Relaxed structures from a DFT study of N on O's site in amorphous In-Ga-Zn oxide (In:Ga:Zn = 1:3:2)

They can include metastable forms and reference structures, such as a clean host or a free molecule. Learned potentials proposed many of the starting structures, and made any amorphous part.

A periodic cell (Ga36In12NO95Zn24, charge +1), relaxed in r2SCAN:
168
Lattice="12.808 0 0 0 12.808 0 0 0 12.808" pbc="T T T"
Ga 4.899 7.848 0.008
O 0.526 2.88 0.186
O 1.569 9.727 0.235
Ga 1.833 7.902 0.3
Ga 4.808 4.773 0.37
O 10.53 1.63 0.464
O 7.8 12.572 0.594
O 9.968 4.508 0.788
O 10.31 7.756 0.797
O 4.815 9.528 0.805
In 1.637 1.018 0.868
O 7.858 2.307 0.861
Ga 8.104 10.831 0.874
O 5.132 0.364 1.149
O 5.084 6.429 1.208
O 12.075 10.657 1.225
O 2.668 11.995 1.381
In 10.958 12.457 1.397
Ga 6.825 0.937 1.604
O 5.455 3.54 1.594
O 7.907 7.023 1.654
Ga 10.039 2.891 1.766
Zn 9.603 6.102 1.829
Ga 0.504 3.619 1.946
O 2.423 7.705 2.04
O 9.531 10.895 2.063
Zn 0.957 11.159 2.057
O 0.129 0.251 2.215
O 2.13 2.655 2.151
In 10.902 9.222 2.227
O 7.082 10.312 2.316
Ga 6.39 6.69 2.545
Ga 4.072 12.428 2.489
Ga 5.387 9.61 2.616
O 0.743 5.236 2.715
O 11.704 3.059 2.765
O 12.389 7.975 2.887
In 3.941 3.057 2.99
Zn 7.003 3.497 3.04
O 10.215 0.73 3.097
Zn 2.47 6.031 3.131
O 8.908 3.032 3.297
Ga 1.311 8.462 3.304
O 6.97 0.941 3.417
O 5.717 8.062 3.531
O 4.497 10.959 3.478
O 3.815 0.983 3.724
O 3.924 5.022 3.734
O 10.041 5.855 3.687
O 1.283 10.213 3.733
Ga 8.353 10.448 3.719
O 6.894 5.44 3.863
O 9.628 9.115 3.909
In 12.168 1.128 3.975
Ga 8.703 1.098 4.088
In 12.24 6.268 4.113
O 5.566 3.082 4.444
Zn 10.563 3.798 4.457
O 1.618 7.213 4.644
Ga 8.527 5.751 4.819
O 1.102 1.951 4.894
O 8.746 11.983 4.885
Zn 5.523 1.223 5.027
O 12.075 12.022 4.963
Ga 5.182 4.882 5.122
Ga 2.579 1.007 5.213
O 7.182 9.964 5.167
Ga 0.747 11.036 5.316
O 12.032 4.79 5.521
O 2.308 12.013 5.52
O 11.271 2.221 5.574
O 11.437 7.628 5.647
Zn 6.127 8.377 5.561
Ga 9.791 8.423 5.576
O 4.214 8.92 5.619
In 4.121 10.921 5.667
O 8.398 1.607 5.901
O 9.183 4.409 5.879
O 8.341 7.289 5.881
Zn 10.495 11.622 5.914
O 5.702 12.343 5.962
Zn 0.369 3.338 6.061
Ga 7.328 11.537 6.113
In 2.939 7.46 6.31
O 3.876 1.448 6.433
O 6.481 4.714 6.45
O 4.196 5.82 6.482
Zn 7.679 3.281 6.584
O 9.958 9.903 6.702
Ga 10.05 1.704 6.793
O 0.371 9.979 6.782
Ga 12.552 8.223 6.913
Zn 10.659 4.87 7.151
O 1.857 3.762 7.254
O 1.121 7.106 7.393
O 10.488 0.064 7.514
O 6.358 7.86 7.493
O 3.78 11.278 7.841
Ga 3.981 0.284 7.851
Ga 8.034 7.04 7.888
O 7.725 11.325 7.916
O 9.83 6.398 8.013
Zn 1.014 5.285 8.109
O 9.854 2.887 8.195
O 12.151 4.296 8.245
In 5.374 5.057 8.16
O 3.331 8.409 8.289
Ga 9.097 10.158 8.298
O 6.975 2.983 8.596
O 11.887 8.536 8.632
Ga 2.449 2.809 8.666
Zn 12.564 10.382 8.671
O 2.511 0.962 8.808
Ga 5.052 7.988 8.783
O 5.361 0.582 9.028
O 4.192 3.461 9.082
O 7.255 5.803 9.061
O 8.834 8.523 9.101
Zn 1.663 7.914 9.233
Ga 10.366 0.16 9.346
Ga 10.485 7.518 9.29
Ga 8.559 2.667 9.436
Ga 3.598 10.323 9.412
Zn 6.972 12.333 9.396
Ga 5.553 2.321 9.583
Ga 12.108 3.137 9.623
O 10.144 11.087 9.573
O 4.816 6.385 9.728
O 5.192 9.481 9.832
O 1.81 9.819 9.826
O 8.661 0.788 9.923
O 1.514 6.085 9.913
O 11.558 1.389 10.082
O 1.185 3.033 10.064
N 0.831 10.946 10.127
In 1.818 0.036 10.566
Zn 3.252 5.964 10.834
Ga 6.873 6.163 10.827
O 11.087 6.72 10.814
Zn 0.006 5.629 11.04
O 11.528 4.123 11.118
O 3.552 11.501 11.054
O 8.793 3.224 11.169
Zn 6.53 9.813 11.168
O 6.516 11.719 11.151
O 6.052 1.915 11.301
Ga 9.992 10.524 11.379
O 11.444 9.468 11.525
O 8.606 6.115 11.576
Ga 9.85 4.735 11.739
O 6.447 7.835 11.745
In 4.927 0.203 11.787
Zn 2.146 3.176 11.794
O 6.036 4.823 11.782
O 2.977 1.319 11.921
Zn 12.041 1.716 12.032
O 3.293 7.611 11.98
In 8.844 1.027 12.09
Zn 0.154 10.71 12.056
O 10.201 12.149 12.136
O 0.407 0.062 12.17
O 8.439 9.752 12.182
Zn 7.035 3.323 12.296
O 3.211 4.666 12.306
Ga 11.543 7.799 12.25
O 0.359 6.991 12.511
Zn 8.37 7.719 12.729
Zn 3.265 10.56 12.8

A periodic cell (Ga36In12NO95Zn24, charge +1), relaxed in HSE06:
168
Lattice="12.808 0 0 0 12.808 0 0 0 12.808" pbc="T T T"
Ga 4.907 7.84 0.009
O 0.522 2.857 0.198
O 1.572 9.733 0.232
Ga 1.833 7.909 0.305
Ga 4.816 4.781 0.367
O 10.529 1.622 0.489
O 7.791 12.55 0.582
O 7.829 2.276 0.831
O 9.968 4.501 0.807
O 10.316 7.772 0.802
O 4.82 9.518 0.804
In 1.63 1.007 0.871
Ga 8.114 10.822 0.887
O 5.135 0.344 1.142
O 5.101 6.429 1.208
O 12.066 10.649 1.258
O 2.665 11.999 1.383
In 10.957 12.441 1.426
Ga 6.826 0.913 1.596
O 5.449 3.545 1.586
O 7.91 7.021 1.658
Ga 10.068 2.894 1.78
Zn 9.61 6.109 1.834
Ga 0.511 3.602 1.955
O 2.398 7.697 2.044
O 2.139 2.646 2.14
O 9.53 10.886 2.074
Zn 0.959 11.152 2.054
O 0.124 0.251 2.213
In 10.906 9.216 2.242
O 7.09 10.301 2.322
Ga 4.071 12.422 2.482
Ga 6.398 6.69 2.551
Ga 5.393 9.609 2.612
O 0.729 5.218 2.729
O 11.715 3.046 2.776
O 12.374 7.961 2.914
In 3.945 3.055 2.97
Zn 7.002 3.489 3.044
O 10.225 0.71 3.119
Zn 2.454 6.022 3.145
O 8.913 3.016 3.282
Ga 1.295 8.448 3.312
O 6.98 0.941 3.404
O 5.719 8.063 3.523
O 4.5 10.957 3.466
O 3.81 0.982 3.705
O 3.908 4.998 3.735
O 10.042 5.844 3.692
O 1.268 10.198 3.728
Ga 8.356 10.439 3.727
O 6.899 5.44 3.869
O 9.641 9.121 3.919
In 12.169 1.119 3.979
Ga 8.704 1.096 4.085
In 12.23 6.255 4.123
O 5.555 3.072 4.421
Zn 10.558 3.789 4.476
O 1.62 7.212 4.651
Ga 8.532 5.755 4.821
O 1.1 1.936 4.882
O 8.739 11.976 4.885
Zn 5.513 1.214 5.01
O 12.085 12.028 4.976
Ga 5.167 4.861 5.118
Ga 2.577 0.996 5.189
O 7.194 9.955 5.173
Ga 0.752 11.034 5.301
O 12.029 4.787 5.528
O 2.313 12.003 5.495
O 11.278 2.213 5.577
Zn 6.111 8.388 5.559
Ga 9.798 8.427 5.585
O 4.202 8.935 5.609
O 11.439 7.626 5.655
In 4.119 10.926 5.658
O 8.412 1.611 5.89
O 9.175 4.413 5.882
O 8.359 7.285 5.887
Zn 10.492 11.631 5.908
O 5.701 12.324 5.932
Zn 0.374 3.329 6.047
Ga 7.326 11.53 6.108
In 2.945 7.468 6.301
O 3.862 1.429 6.413
O 6.437 4.663 6.459
O 4.199 5.839 6.461
Zn 7.7 3.286 6.629
O 9.964 9.912 6.702
Ga 10.053 1.7 6.79
O 0.39 9.975 6.761
Ga 12.564 8.226 6.903
Zn 10.649 4.87 7.169
O 1.833 3.757 7.267
O 1.131 7.114 7.384
O 10.496 0.072 7.525
O 6.355 7.861 7.485
Ga 3.966 0.29 7.844
O 3.775 11.289 7.832
Ga 8.032 7.059 7.894
O 7.733 11.336 7.907
O 9.818 6.403 8.026
In 5.352 5.075 8.148
Zn 0.995 5.292 8.11
O 9.823 2.879 8.181
O 12.134 4.305 8.277
O 3.341 8.429 8.266
Ga 9.108 10.181 8.294
O 6.993 2.991 8.621
O 11.886 8.559 8.607
Zn 12.609 10.389 8.642
Ga 2.442 2.814 8.672
O 2.518 0.97 8.826
Ga 5.05 7.984 8.774
O 5.38 0.598 8.963
O 4.191 3.46 9.047
O 7.226 5.84 9.066
O 8.841 8.542 9.08
Zn 1.689 7.918 9.214
Ga 10.49 7.543 9.27
Ga 10.363 0.179 9.352
Ga 3.612 10.325 9.394
Zn 6.966 12.345 9.386
Ga 5.545 2.322 9.547
Ga 8.568 2.657 9.456
O 10.121 11.112 9.591
Ga 12.125 3.161 9.662
O 4.768 6.384 9.69
O 5.191 9.472 9.824
O 1.831 9.832 9.825
O 1.506 6.102 9.911
O 8.669 0.792 9.954
O 11.541 1.417 10.096
O 1.193 3.047 10.076
N 0.872 10.939 10.108
In 1.842 0.018 10.572
Zn 3.239 5.962 10.839
Ga 6.905 6.158 10.842
O 11.095 6.787 10.8
Zn 12.794 5.686 11.035
O 11.523 4.168 11.127
O 3.568 11.503 11.053
O 6.494 11.724 11.131
O 8.792 3.218 11.182
Zn 6.529 9.817 11.158
O 5.992 1.917 11.272
Ga 9.987 10.547 11.39
O 11.443 9.507 11.544
O 8.63 6.11 11.585
O 6.45 7.827 11.741
In 4.926 0.202 11.793
Zn 2.15 3.161 11.815
Ga 9.843 4.71 11.766
O 6.048 4.835 11.787
O 2.968 1.299 11.934
O 3.296 7.602 12.001
Zn 0.167 10.717 12.041
In 8.857 1.021 12.118
Zn 12.042 1.672 12.05
O 0.424 0.044 12.161
Ga 11.539 7.835 12.25
O 8.44 9.762 12.186
O 10.207 12.155 12.171
Zn 7.002 3.289 12.266
O 3.226 4.654 12.301
O 0.347 7.023 12.52
Zn 8.375 7.72 12.736
Zn 3.269 10.558 12.801

A periodic cell (Ga36In12NO95Zn24, net moment 1 μB), relaxed in r2SCAN:
168
Lattice="12.808 0 0 0 12.808 0 0 0 12.808" pbc="T T T"
Ga 4.891 7.839 0.004
Zn 3.213 10.585 0.003
O 0.484 2.81 0.203
O 1.545 9.717 0.227
Ga 1.851 7.901 0.285
Ga 4.837 4.753 0.367
O 10.512 1.626 0.561
O 7.827 12.574 0.571
O 9.946 4.546 0.805
O 10.335 7.83 0.77
O 4.757 9.52 0.805
In 1.641 1.005 0.898
O 7.856 2.309 0.863
Ga 8.076 10.829 0.884
O 5.122 0.337 1.15
O 5.104 6.419 1.199
O 2.651 11.99 1.434
O 12.081 10.682 1.462
In 10.893 12.456 1.532
Ga 6.825 0.927 1.571
O 5.457 3.527 1.605
O 7.931 7.087 1.646
Ga 10.005 2.946 1.774
Zn 9.628 6.168 1.81
Ga 0.475 3.586 1.968
O 2.433 7.686 2.027
O 2.127 2.664 2.149
O 9.485 10.874 2.101
O 0.125 0.294 2.263
In 10.869 9.197 2.309
O 7.038 10.32 2.314
Zn 0.96 11.25 2.258
Ga 6.416 6.694 2.523
Ga 4.09 12.423 2.516
Ga 5.352 9.596 2.618
O 0.729 5.217 2.696
O 11.674 3.052 2.803
O 12.402 7.967 2.892
In 3.944 3.055 2.996
Zn 7.009 3.484 3.024
Zn 2.473 5.99 3.097
O 10.236 0.656 3.257
O 8.904 3.001 3.307
Ga 1.328 8.438 3.3
O 6.961 0.899 3.397
O 5.724 8.049 3.512
O 4.483 10.946 3.497
O 3.812 0.992 3.73
O 3.938 5.013 3.741
O 10.069 5.907 3.658
Ga 8.296 10.442 3.745
O 6.927 5.437 3.83
O 1.367 10.174 3.788
O 9.579 9.112 3.952
Ga 8.668 1.079 4.122
In 12.173 1.108 4.063
In 12.257 6.267 4.135
O 5.585 3.064 4.434
Zn 10.589 3.782 4.477
O 1.615 7.148 4.614
Ga 8.552 5.787 4.784
O 1.109 1.941 4.926
O 8.702 11.959 4.93
Zn 5.533 1.213 5.047
O 12.121 11.962 5.008
Ga 5.227 4.839 5.13
Ga 2.603 1.017 5.243
O 7.1 9.971 5.164
Ga 0.809 10.995 5.366
O 12.044 4.794 5.547
O 4.175 8.855 5.546
O 2.339 12.023 5.528
O 11.476 7.698 5.63
Zn 6.096 8.355 5.563
Ga 9.807 8.438 5.625
O 11.279 2.213 5.661
In 4.1 10.851 5.698
O 9.242 4.458 5.818
O 8.381 1.605 5.906
O 8.349 7.302 5.876
Zn 10.49 11.629 5.916
O 5.652 12.325 6.004
Zn 0.303 3.283 6.123
Ga 7.284 11.511 6.16
In 2.937 7.335 6.268
O 3.91 1.459 6.447
O 6.562 4.704 6.438
O 4.241 5.722 6.487
Zn 7.827 3.34 6.679
O 9.92 9.938 6.719
Ga 10.011 1.67 6.849
O 0.666 9.848 6.766
Ga 12.594 8.222 6.936
Zn 10.647 4.893 7.166
O 1.805 3.721 7.272
O 1.083 7.006 7.39
O 10.503 0.056 7.537
O 6.391 7.907 7.498
Ga 4.048 0.238 7.838
Ga 8.073 7.099 7.887
O 3.756 11.231 7.874
O 9.903 6.491 7.964
O 7.651 11.311 7.955
O 9.55 2.972 8.066
Zn 0.933 5.229 8.107
In 5.474 4.996 8.18
O 3.384 8.165 8.151
O 12.085 4.18 8.266
Ga 9.094 10.237 8.334
O 11.907 8.672 8.596
Ga 2.442 2.788 8.664
O 6.848 3.107 8.744
Zn 0.291 10.292 8.738
O 2.584 0.957 8.779
Ga 5.065 7.961 8.769
O 7.336 5.85 9.049
O 5.364 0.589 9.067
O 4.118 3.505 9.135
O 8.847 8.567 9.089
Ga 10.53 7.638 9.239
Zn 1.797 7.781 9.229
Ga 11.056 12.741 9.298
N 0.037 12.065 9.388
Ga 8.477 2.609 9.486
Ga 3.462 10.3 9.471
Zn 7.019 12.387 9.483
Ga 5.452 2.331 9.654
O 9.983 11.18 9.668
Ga 12.097 3.182 9.766
O 4.92 6.352 9.763
O 1.781 9.607 9.79
O 1.555 5.957 9.916
O 5.037 9.419 9.881
O 8.451 0.835 10.031
O 1.149 2.855 10.104
O 11.265 1.571 10.241
In 1.694 0.158 10.499
Zn 3.319 5.893 10.81
Ga 6.88 6.181 10.809
O 11.133 6.895 10.776
Zn 0.004 5.753 11.041
O 3.343 11.541 11.031
O 8.792 3.275 11.183
O 11.534 4.282 11.162
Zn 6.432 9.799 11.163
O 6.372 11.675 11.185
O 5.827 1.977 11.405
Ga 9.995 10.581 11.412
O 8.628 6.176 11.565
O 11.554 9.634 11.572
In 4.826 0.188 11.781
Zn 2.116 3.183 11.822
O 6.088 4.844 11.81
Ga 9.816 4.764 11.754
O 6.449 7.863 11.752
O 2.888 1.311 11.941
O 3.297 7.549 11.976
In 8.922 1.015 12.061
Zn 12.002 1.608 12.107
Ga 11.583 7.921 12.234
O 8.456 9.782 12.187
O 0.405 12.746 12.209
Zn 7.033 3.279 12.262
O 3.233 4.629 12.312
O 10.293 12.149 12.262
Zn 0.069 10.804 12.404
O 0.348 7.028 12.535
Zn 8.381 7.767 12.706

A periodic cell (Ga36In12NO95Zn24, net moment 1 μB), relaxed in HSE06:
168
Lattice="12.808 0 0 0 12.808 0 0 0 12.808" pbc="T T T"
Ga 4.894 7.835 0.015
Zn 3.21 10.584 0.006
O 0.48 2.803 0.214
O 1.547 9.716 0.226
Ga 1.846 7.903 0.29
Ga 4.846 4.758 0.371
O 10.503 1.62 0.571
O 7.807 12.544 0.572
O 7.822 2.272 0.814
O 9.948 4.543 0.81
O 10.339 7.838 0.782
O 4.761 9.516 0.808
In 1.625 1 0.901
Ga 8.093 10.815 0.9
O 5.115 0.327 1.142
O 5.117 6.419 1.206
O 2.64 11.998 1.437
O 12.075 10.68 1.477
In 10.892 12.45 1.547
Ga 6.817 0.908 1.564
O 5.449 3.53 1.607
O 7.931 7.084 1.652
Ga 10.035 2.951 1.779
Zn 9.628 6.166 1.816
Ga 0.48 3.578 1.976
O 2.408 7.679 2.031
O 2.129 2.655 2.143
O 9.494 10.868 2.112
O 0.115 0.295 2.263
In 10.874 9.195 2.315
O 7.056 10.3 2.324
Zn 0.957 11.253 2.265
Ga 6.422 6.696 2.535
Ga 4.082 12.421 2.508
Ga 5.361 9.599 2.616
O 0.715 5.207 2.709
O 11.681 3.045 2.806
O 12.388 7.962 2.919
In 3.942 3.051 2.982
Zn 7.001 3.479 3.035
Zn 2.457 5.986 3.112
O 10.24 0.648 3.264
O 8.904 2.992 3.282
Ga 1.316 8.429 3.308
O 6.967 0.912 3.383
O 5.721 8.052 3.509
O 4.489 10.95 3.483
O 3.804 0.99 3.715
O 3.918 4.989 3.746
O 10.066 5.89 3.666
O 6.93 5.438 3.838
O 1.347 10.163 3.786
Ga 8.306 10.431 3.755
O 9.6 9.117 3.959
Ga 8.669 1.081 4.114
In 12.17 1.102 4.065
In 12.247 6.26 4.141
O 5.567 3.056 4.424
Zn 10.581 3.776 4.488
O 1.619 7.151 4.62
Ga 8.553 5.782 4.794
O 1.105 1.926 4.915
O 8.699 11.955 4.926
Zn 5.519 1.202 5.036
O 12.127 11.968 5.009
Ga 5.207 4.821 5.131
Ga 2.596 1.002 5.222
O 7.125 9.958 5.176
Ga 0.806 10.992 5.359
O 12.04 4.79 5.543
O 4.167 8.877 5.545
O 2.339 12.011 5.508
O 11.474 7.682 5.645
Zn 6.082 8.37 5.567
Ga 9.814 8.438 5.63
O 11.283 2.208 5.654
In 4.099 10.863 5.691
O 9.23 4.452 5.83
O 8.397 1.61 5.895
O 8.369 7.295 5.885
Zn 10.492 11.632 5.912
O 5.659 12.303 5.973
Zn 0.317 3.286 6.104
Ga 7.29 11.505 6.157
In 2.945 7.349 6.26
O 3.894 1.431 6.43
O 6.523 4.661 6.445
O 4.245 5.747 6.471
Zn 7.828 3.336 6.719
O 9.934 9.94 6.718
Ga 10.017 1.67 6.84
O 0.65 9.853 6.755
Ga 12.601 8.221 6.931
Zn 10.645 4.896 7.173
O 1.795 3.718 7.28
O 1.096 7.015 7.377
O 10.517 0.064 7.535
O 6.39 7.906 7.497
Ga 4.03 0.244 7.838
Ga 8.074 7.114 7.894
O 3.746 11.243 7.868
O 7.675 11.322 7.948
O 9.889 6.485 7.984
O 9.566 2.948 8.075
Zn 0.935 5.238 8.11
O 3.394 8.177 8.132
In 5.46 5.02 8.171
O 12.084 4.204 8.285
Ga 9.116 10.254 8.331
O 11.913 8.666 8.588
Ga 2.445 2.8 8.672
Zn 0.304 10.286 8.732
O 2.6 0.974 8.813
O 6.889 3.11 8.75
Ga 5.064 7.961 8.765
O 5.398 0.605 8.99
O 4.14 3.502 9.086
O 7.31 5.879 9.053
O 8.861 8.584 9.074
Ga 10.533 7.644 9.232
Zn 1.808 7.789 9.206
Ga 11.079 12.753 9.288
N 0.058 12.074 9.387
Ga 8.503 2.594 9.5
Ga 3.47 10.307 9.462
Zn 7.021 12.399 9.477
Ga 5.466 2.328 9.602
O 4.895 6.353 9.746
O 10.004 11.193 9.672
Ga 12.111 3.2 9.775
O 1.797 9.614 9.779
O 1.549 5.978 9.918
O 5.037 9.421 9.868
O 8.452 0.836 10.072
O 1.163 2.896 10.106
O 11.297 1.577 10.231
In 1.705 0.147 10.511
Zn 3.308 5.9 10.822
Ga 6.891 6.183 10.819
O 11.13 6.923 10.775
Zn 12.801 5.781 11.04
O 3.349 11.549 11.03
O 8.793 3.281 11.185
O 11.529 4.298 11.162
Zn 6.421 9.808 11.159
O 6.34 11.686 11.165
O 5.78 1.98 11.361
Ga 9.992 10.596 11.416
O 8.634 6.175 11.569
O 11.541 9.645 11.587
In 4.819 0.198 11.786
Zn 2.12 3.173 11.841
Ga 9.813 4.756 11.763
O 6.094 4.855 11.819
O 6.442 7.863 11.752
O 2.874 1.297 11.956
O 3.298 7.545 12
In 8.908 1 12.093
Zn 11.994 1.595 12.114
Zn 7.011 3.256 12.216
Ga 11.573 7.932 12.238
O 8.458 9.788 12.19
O 0.407 12.743 12.206
O 3.248 4.622 12.313
O 10.282 12.148 12.291
Zn 0.062 10.801 12.42
O 0.338 7.047 12.541
Zn 8.379 7.764 12.712

A periodic cell (Ga36In12NO95Zn24, charge -1), relaxed in r2SCAN:
168
Lattice="12.808 0 0 0 12.808 0 0 0 12.808" pbc="T T T"
O 1.46 9.812 0.05
O 0.487 2.913 0.226
Ga 1.803 7.991 0.201
Ga 4.778 4.779 0.319
O 7.839 12.696 0.532
O 10.464 1.631 0.552
O 10.293 7.798 0.783
O 4.738 9.535 0.79
In 1.637 1.026 0.939
O 9.944 4.506 0.853
Ga 8.075 10.93 0.86
O 5.149 0.327 1.196
O 7.751 2.489 1.172
O 5.051 6.436 1.186
O 12.029 10.63 1.365
O 2.673 11.986 1.399
O 5.337 3.557 1.548
In 10.965 12.437 1.487
Ga 6.839 0.931 1.648
O 7.896 7.026 1.64
Ga 9.991 2.899 1.844
Zn 9.614 6.148 1.823
O 2.385 7.754 1.948
Ga 0.467 3.62 1.988
Zn 0.938 11.146 2.013
O 9.459 10.925 2.102
O 2.093 2.664 2.2
O 0.142 0.251 2.294
In 10.856 9.213 2.283
O 7.025 10.391 2.282
Ga 6.373 6.674 2.514
Ga 4.073 12.406 2.525
Ga 5.367 9.617 2.597
O 0.744 5.248 2.708
O 11.691 3.045 2.827
Zn 7.051 3.471 2.928
O 12.372 7.959 2.892
In 3.924 3.073 2.99
Zn 2.501 6.042 3.036
O 10.25 0.675 3.209
Ga 1.297 8.454 3.265
O 8.964 2.997 3.436
O 7.012 0.798 3.467
O 5.733 8.064 3.488
O 4.476 10.933 3.504
O 3.81 0.991 3.723
O 3.939 5.037 3.735
O 10.066 5.917 3.669
O 1.338 10.204 3.687
Ga 8.313 10.482 3.716
O 6.918 5.422 3.827
O 9.571 9.122 3.931
In 12.177 1.084 4.066
In 12.254 6.266 4.137
Ga 8.723 1.06 4.172
O 5.615 3.045 4.353
Zn 10.599 3.752 4.528
O 1.651 7.174 4.568
Ga 8.554 5.781 4.782
O 1.111 1.915 4.945
Zn 5.546 1.202 5.012
O 8.767 11.947 4.961
O 12.12 11.957 5.022
Ga 5.278 4.81 5.092
O 7.11 9.995 5.128
Ga 2.612 0.997 5.238
Ga 0.823 10.99 5.29
O 2.36 12 5.513
O 12.059 4.789 5.553
O 11.477 7.709 5.62
Zn 6.138 8.367 5.557
Ga 9.803 8.443 5.604
O 4.216 8.852 5.569
O 11.295 2.186 5.71
In 4.13 10.849 5.714
O 9.262 4.49 5.854
O 8.341 7.306 5.861
O 8.453 1.551 5.977
Zn 10.538 11.609 5.993
O 5.673 12.33 5.999
Zn 0.301 3.254 6.131
Ga 7.308 11.523 6.145
In 2.975 7.29 6.218
O 3.922 1.455 6.435
O 6.575 4.604 6.432
O 4.303 5.696 6.451
Zn 7.895 3.304 6.659
O 0.673 9.863 6.723
O 9.912 9.916 6.74
Ga 12.606 8.235 6.92
Ga 10.074 1.62 6.952
Zn 10.667 4.928 7.173
O 1.795 3.729 7.276
O 1.088 6.991 7.325
O 6.428 7.924 7.503
O 10.649 0.025 7.622
Ga 4.03 0.267 7.854
Ga 8.101 7.116 7.905
O 3.784 11.251 7.886
O 7.626 11.302 7.947
O 9.932 6.534 7.95
O 9.526 2.958 8.106
Zn 0.902 5.236 8.087
O 3.414 8.023 8.114
In 5.502 4.971 8.171
O 12.068 4.167 8.278
Ga 9.073 10.239 8.35
O 11.972 8.655 8.602
Ga 2.421 2.801 8.676
Zn 0.39 10.335 8.694
O 2.544 0.969 8.762
O 6.793 3.156 8.824
Ga 5.084 7.951 8.758
O 7.364 5.852 9.046
O 5.328 0.621 9.104
O 8.863 8.568 9.118
O 4.087 3.516 9.168
Ga 10.569 7.664 9.247
Zn 1.801 7.764 9.167
Ga 11.235 12.61 9.391
Ga 8.42 2.626 9.511
Ga 3.504 10.357 9.511
Zn 6.964 12.37 9.477
Ga 5.416 2.353 9.732
O 1.869 9.565 9.744
O 9.909 11.193 9.687
Ga 12.056 3.15 9.767
O 4.956 6.338 9.768
N 0.038 11.799 9.847
O 1.519 5.952 9.893
O 5.064 9.422 9.854
O 8.353 0.85 9.998
O 1.117 2.829 10.112
O 11.254 1.532 10.263
In 1.64 0.238 10.521
Zn 3.299 5.934 10.755
Ga 6.868 6.151 10.81
O 11.108 6.847 10.774
Zn 12.786 5.732 11.034
O 3.352 11.579 11.032
O 11.499 4.243 11.174
Zn 6.436 9.787 11.175
O 6.351 11.667 11.203
O 8.761 3.206 11.258
Ga 9.953 10.533 11.403
O 5.83 1.975 11.468
O 11.462 9.545 11.528
O 8.607 6.132 11.598
Zn 0.126 10.865 11.742
In 4.821 0.195 11.832
Zn 2.097 3.201 11.831
Ga 9.79 4.72 11.806
O 6.088 4.81 11.816
O 6.434 7.845 11.756
In 9.009 0.972 11.95
O 3.276 7.596 11.933
O 2.902 1.347 11.959
Zn 12.013 1.705 12.149
Ga 11.539 7.881 12.245
O 8.401 9.79 12.214
O 0.385 0.091 12.32
O 3.183 4.686 12.257
O 10.257 12.098 12.262
Zn 7.012 3.244 12.384
O 0.331 7.029 12.52
Zn 8.346 7.753 12.723
Ga 4.86 7.854 12.798
Zn 3.196 10.598 12.784
